Relaxed point defects in CuLa3SiS7 (P63)

Each is one defect in a periodic cell, named by the atoms that it adds and removes. Nearby atoms may have rearranged, and its site needn't be the most stable one. Unless it was free, the lattice is the bulk crystal's, which may come from another functional.

Cu in place of one La atom (Cu5La11S28Si4, charge -2), loosely relaxed in r2SCAN:
48
Lattice="10.3582 0 0 5.1791 8.9705 0 0 0 11.7031" pbc="T T T"
S 1.695 1.449 0.115
S 8.259 0.761 0.151
S 5.601 6.676 0.159
La 13.016 6.874 0.167
La 8.257 7.833 0.175
Cu 5.207 8.829 0.334
Si 5.159 3.029 0.776
S 4.786 1.073 1.546
S 7.002 3.669 1.549
S 3.598 4.279 1.54
S 10.427 6.24 1.556
La 7.293 1.125 3.085
La 2.359 2.138 3.054
La 5.74 5.755 3.109
S 13.804 7.497 3.075
S 7.265 8.231 3.053
Cu 15.5 8.961 3.105
S 9.895 2.188 3.154
Si 10.378 6.103 3.624
S 11.869 4.79 4.431
S 8.519 5.371 4.387
S 5.136 2.983 4.48
S 10.702 8.008 4.555
Cu 10.355 0.05 5.93
S 8.217 0.773 6.002
S 1.735 1.502 5.955
La 9.774 3.223 5.951
S 5.581 6.797 5.976
La 13.032 6.917 6.096
La 8.229 7.914 6.06
Si 5.168 3.011 6.577
S 7.032 3.716 7.344
S 4.851 1.089 7.449
S 3.67 4.287 7.401
S 10.325 6.004 7.388
S 9.969 2.268 8.73
Cu 10.373 0.046 8.771
S 13.855 7.571 8.902
S 7.296 8.257 8.88
La 2.478 2.16 9.049
La 5.811 5.8 9.016
La 7.321 1.186 9.063
Si 10.337 5.948 9.512
S 11.943 4.778 10.233
S 8.514 5.275 10.331
S 10.686 7.938 10.275
S 5.156 3.027 10.361
Cu 10.015 1.903 10.886

Cu in place of one La atom (Cu5La11S28Si4, charge -1, atomic moments summing to 0.8 μB), loosely relaxed in r2SCAN:
48
Lattice="10.3582 0 0 5.1791 8.9705 0 0 0 11.7031" pbc="T T T"
S 1.623 1.481 0.144
S 8.33 0.795 0.178
S 5.602 6.689 0.154
La 12.991 6.834 0.182
La 8.304 7.793 0.195
Cu 5.222 8.833 0.372
Si 5.152 3.037 0.752
S 4.756 1.075 1.505
S 6.991 3.665 1.539
S 3.589 4.278 1.527
S 10.428 6.217 1.549
S 7.261 8.237 3.047
La 7.273 1.136 3.115
La 2.352 2.153 3.091
La 5.732 5.756 3.125
S 13.794 7.504 3.065
Cu 15.495 8.962 3.122
S 9.883 2.184 3.16
Si 10.373 6.102 3.62
S 11.864 4.79 4.429
S 8.513 5.374 4.38
S 5.135 2.983 4.467
S 10.698 8.006 4.55
Cu 10.356 0.053 5.938
La 9.77 3.238 5.942
S 8.219 0.774 6.015
S 1.73 1.509 5.978
S 5.583 6.802 5.98
La 13.037 6.906 6.09
La 8.226 7.906 6.059
Si 5.175 3.014 6.563
S 7.041 3.705 7.342
S 4.85 1.084 7.421
S 3.678 4.289 7.386
S 10.327 6.005 7.387
S 9.976 2.244 8.748
Cu 0.029 0.032 8.772
S 13.864 7.565 8.926
S 7.313 8.261 8.909
La 7.301 1.15 9.002
La 2.519 2.162 8.995
La 5.82 5.795 8.992
Si 10.341 5.941 9.506
S 11.938 4.758 10.228
S 5.163 3.02 10.339
S 8.52 5.269 10.34
S 10.705 7.938 10.276
Cu 9.991 1.998 10.92

Cu in place of one Si atom (Cu5La12S28Si3, charge -3), loosely relaxed in r2SCAN:
48
Lattice="10.3582 0 0 5.1791 8.9705 0 0 0 11.7031" pbc="T T T"
Cu 0.009 0.008 0.053
S 8.255 0.784 0.084
S 1.744 1.442 0.087
S 5.554 6.754 0.078
La 9.858 3.28 0.238
La 8.28 7.74 0.246
La 12.919 6.897 0.262
Si 5.182 2.984 0.726
S 10.355 5.977 1.401
S 4.86 1.042 1.547
S 7.029 3.686 1.516
S 3.658 4.237 1.531
S 9.984 2.201 3.01
S 13.807 7.536 3.012
S 7.282 8.191 3.014
Cu 5.179 8.962 2.99
La 7.278 1.117 3.206
La 2.519 2.111 3.209
La 5.755 5.745 3.205
Cu 10.344 5.999 3.733
S 5.175 2.984 4.523
S 12.041 4.607 4.477
S 8.315 5.201 4.469
S 10.712 8.143 4.499
Cu 0.013 0.017 5.935
La 9.872 3.316 5.871
La 12.9 6.88 5.88
La 8.309 7.728 5.872
S 8.288 0.833 5.98
S 1.775 1.394 5.981
S 5.498 6.768 5.969
Si 5.18 2.99 6.629
S 4.868 1.046 7.439
S 7.027 3.695 7.413
S 3.651 4.236 7.434
S 10.368 5.981 7.355
Cu 5.181 8.965 8.821
S 9.993 2.222 8.857
S 13.791 7.538 8.859
S 7.288 8.168 8.855
La 7.345 1.137 8.952
La 2.507 2.037 8.965
La 5.699 5.794 8.954
Si 10.36 5.979 9.46
S 11.909 4.732 10.235
S 8.5 5.253 10.205
S 10.66 7.946 10.239
S 5.186 2.979 10.331

Cu in place of one Si atom (Cu5La12S28Si3, charge -2, atomic moments summing to 0.8 μB), loosely relaxed in r2SCAN:
48
Lattice="10.3582 0 0 5.1791 8.9705 0 0 0 11.7031" pbc="T T T"
S 8.246 0.764 0.11
S 1.73 1.432 0.106
S 5.554 6.748 0.096
Cu 5.178 8.967 0.059
La 9.829 3.234 0.21
La 12.963 6.879 0.241
La 8.248 7.775 0.227
Si 5.185 2.979 0.71
S 4.856 1.036 1.535
S 7.027 3.679 1.51
S 3.661 4.234 1.518
S 10.345 5.914 1.456
S 9.97 2.205 3.014
S 13.809 7.529 3.015
S 7.279 8.197 3.014
Cu 15.532 8.965 2.991
La 7.271 1.109 3.195
La 2.514 2.111 3.182
La 5.748 5.744 3.19
Cu 10.382 5.986 3.702
S 12.062 4.643 4.449
S 8.354 5.247 4.431
S 5.178 2.979 4.497
S 10.712 8.118 4.53
Cu 0.022 0.024 5.939
La 9.842 3.28 5.9
La 12.943 6.896 5.928
La 8.288 7.782 5.912
S 8.291 0.824 5.981
S 1.758 1.435 5.976
S 5.528 6.777 5.965
Si 5.18 2.992 6.6
S 4.863 1.056 7.436
S 7.033 3.701 7.381
S 3.656 4.244 7.413
S 10.361 5.981 7.364
S 9.986 2.223 8.848
Cu 5.179 8.968 8.825
S 13.793 7.539 8.856
S 7.29 8.183 8.852
La 7.344 1.136 8.967
La 2.502 2.051 8.978
La 5.706 5.801 8.954
Si 10.354 5.973 9.471
S 8.493 5.262 10.229
S 5.188 2.981 10.313
S 11.897 4.725 10.254
S 10.664 7.927 10.279

Si in place of one S atom (Cu4La12S27Si5, charge -2), loosely relaxed in r2SCAN:
48
Lattice="10.3582 0 0 5.1791 8.9705 0 0 0 11.7031" pbc="T T T"
Cu 0.014 0.016 0.085
S 8.241 0.744 0.117
S 1.72 1.487 0.13
S 5.602 6.769 0.114
La 9.792 3.274 0.18
La 12.969 6.849 0.194
La 8.302 7.813 0.187
Si 5.185 2.984 0.729
Si 10.363 5.969 1.398
S 4.826 1.05 1.538
S 7.041 3.646 1.522
S 3.687 4.269 1.524
Cu 5.181 8.961 3.03
La 7.279 1.022 3.102
La 2.435 2.153 3.091
S 9.908 2.19 3.05
La 5.822 5.791 3.102
S 13.852 7.478 3.055
S 7.309 8.253 3.055
Si 10.354 5.978 3.589
S 5.171 2.983 4.457
S 11.866 4.686 4.542
S 8.478 5.319 4.531
S 10.719 7.931 4.549
Cu 10.36 0.012 5.93
S 8.236 0.751 5.986
S 1.716 1.472 5.985
La 9.773 3.208 6.01
S 5.583 6.764 5.975
La 13.035 6.854 6.027
La 8.251 7.873 6.017
Si 5.175 2.988 6.554
S 10.363 5.988 7.35
S 4.842 1.057 7.398
S 7.021 3.667 7.369
S 3.669 4.245 7.394
S 9.948 2.201 8.846
Cu 15.531 8.964 8.826
S 13.82 7.51 8.852
S 7.285 8.217 8.851
La 7.302 1.093 8.997
La 2.487 2.094 9.007
La 5.752 5.786 8.993
Si 10.354 5.982 9.44
S 11.887 4.712 10.2
S 8.483 5.279 10.171
S 10.681 7.945 10.208
S 5.189 2.981 10.324

Si in place of one La atom (Cu4La11S28Si5, charge +1), relaxed in r2SCAN:
48
Lattice="10.3582 0 0 5.1791 8.9705 0 0 0 11.7031" pbc="T T T"
Cu 5.221 8.678 0.002
S 8.234 0.688 0.103
S 1.712 1.363 0.085
Si 9.99 1.965 0.07
S 5.604 6.547 0.118
La 12.991 6.729 0.214
La 8.322 7.67 0.217
Si 5.143 3.004 0.737
S 4.784 1.045 1.526
S 6.985 3.652 1.499
S 3.572 4.227 1.533
S 10.416 6.096 1.556
S 9.98 2.329 2.283
Cu 10.333 0.075 2.764
S 13.82 7.591 3.026
S 7.252 8.257 3.032
La 7.239 1.175 3.106
La 2.487 2.123 3.129
La 5.731 5.764 3.12
Si 10.367 6.064 3.628
S 8.51 5.317 4.413
S 5.174 3.015 4.457
S 11.827 4.74 4.466
S 10.685 7.995 4.513
Cu 10.35 0.099 5.924
S 5.567 6.847 5.946
S 8.292 0.936 5.954
S 1.635 1.603 5.992
La 8.195 7.923 6.044
La 13.048 6.962 6.051
La 9.78 3.434 6.189
Si 5.181 3.04 6.556
S 4.819 1.091 7.362
S 7.037 3.717 7.384
S 3.681 4.315 7.357
S 10.36 6.09 7.408
S 13.836 7.591 8.865
S 7.293 8.29 8.898
Cu 10.365 0.066 8.976
La 7.214 1.104 8.982
La 2.563 2.173 8.98
La 5.797 5.813 8.965
S 9.892 2.242 9.493
Si 10.365 5.958 9.529
S 11.971 4.742 10.197
S 5.141 2.985 10.324
S 8.532 5.273 10.306
S 10.723 7.93 10.336

Si in place of one Cu atom (Cu3La12S28Si5, charge +3), relaxed in r2SCAN:
48
Lattice="10.3582 0 0 5.1791 8.9705 0 0 0 11.7031" pbc="T T T"
S 8.461 0.7 0.022
S 1.555 1.295 0.012
S 5.521 6.969 0.016
La 9.762 3.362 0.286
La 12.917 6.778 0.302
La 8.387 7.798 0.291
Si 5.177 2.987 0.692
S 4.857 1.042 1.518
S 7.027 3.69 1.496
S 3.648 4.234 1.508
S 10.36 5.983 1.588
S 9.968 2.204 3.048
S 13.807 7.528 3.048
S 7.277 8.2 3.05
Cu 15.53 8.964 3.066
La 7.299 1.137 3.237
La 2.51 2.08 3.239
La 5.726 5.764 3.236
Si 10.356 5.981 3.708
S 5.17 2.983 4.457
S 11.887 4.719 4.473
S 8.497 5.284 4.457
S 10.683 7.937 4.481
Cu 0.004 0.009 5.946
S 8.252 0.756 6.016
S 1.718 1.451 6.012
S 5.577 6.769 6.006
La 9.796 3.22 6.067
La 13.02 6.867 6.077
La 8.253 7.84 6.072
Si 5.177 2.986 6.557
S 7.038 3.674 7.337
S 4.84 1.036 7.366
S 3.656 4.257 7.357
S 10.37 5.985 7.408
Cu 10.354 0.004 8.716
La 7.256 1.13 8.904
La 2.532 2.127 8.908
S 9.946 2.228 8.93
La 5.754 5.723 8.901
S 13.814 7.505 8.928
S 7.301 8.214 8.936
Si 10.362 5.981 9.496
S 5.178 2.982 10.297
S 11.863 4.694 10.332
S 8.489 5.319 10.3
S 10.723 7.924 10.338
Si 5.18 8.968 11.044

Si in place of one Cu atom (Cu3La12S28Si5, charge +2, atomic moments summing to 0.7 μB), loosely relaxed in r2SCAN:
48
Lattice="10.3582 0 0 5.1791 8.9705 0 0 0 11.7031" pbc="T T T"
S 8.419 0.712 0.105
S 1.577 1.33 0.099
S 5.538 6.934 0.101
La 9.759 3.341 0.268
La 12.936 6.79 0.283
La 8.371 7.818 0.271
Si 5.176 2.987 0.683
S 4.859 1.044 1.516
S 7.024 3.688 1.493
S 3.65 4.235 1.507
S 10.358 5.984 1.584
S 9.966 2.206 3.036
S 13.806 7.519 3.041
S 7.282 8.196 3.039
Cu 15.531 8.961 3.077
La 7.31 1.128 3.216
La 2.507 2.071 3.219
La 5.725 5.769 3.214
Si 10.356 5.981 3.704
S 5.174 2.983 4.447
S 8.495 5.283 4.447
S 11.886 4.716 4.464
S 10.683 7.936 4.475
Cu 0.005 0.011 5.958
S 8.247 0.764 5.999
S 1.725 1.459 5.997
S 5.577 6.765 5.991
La 9.799 3.209 6.052
La 13.029 6.875 6.067
La 8.246 7.851 6.059
Si 5.176 2.988 6.549
S 7.03 3.682 7.343
S 4.85 1.043 7.37
S 3.655 4.248 7.361
S 10.368 5.984 7.41
Cu 15.533 8.966 8.781
La 7.289 1.115 8.917
La 2.508 2.099 8.921
S 9.945 2.253 8.875
La 5.742 5.761 8.914
S 13.786 7.485 8.881
S 7.33 8.198 8.881
Si 10.361 5.98 9.501
S 5.178 2.984 10.291
S 11.859 4.691 10.339
S 8.488 5.321 10.308
S 10.721 7.922 10.345
Si 5.178 8.969 11.087
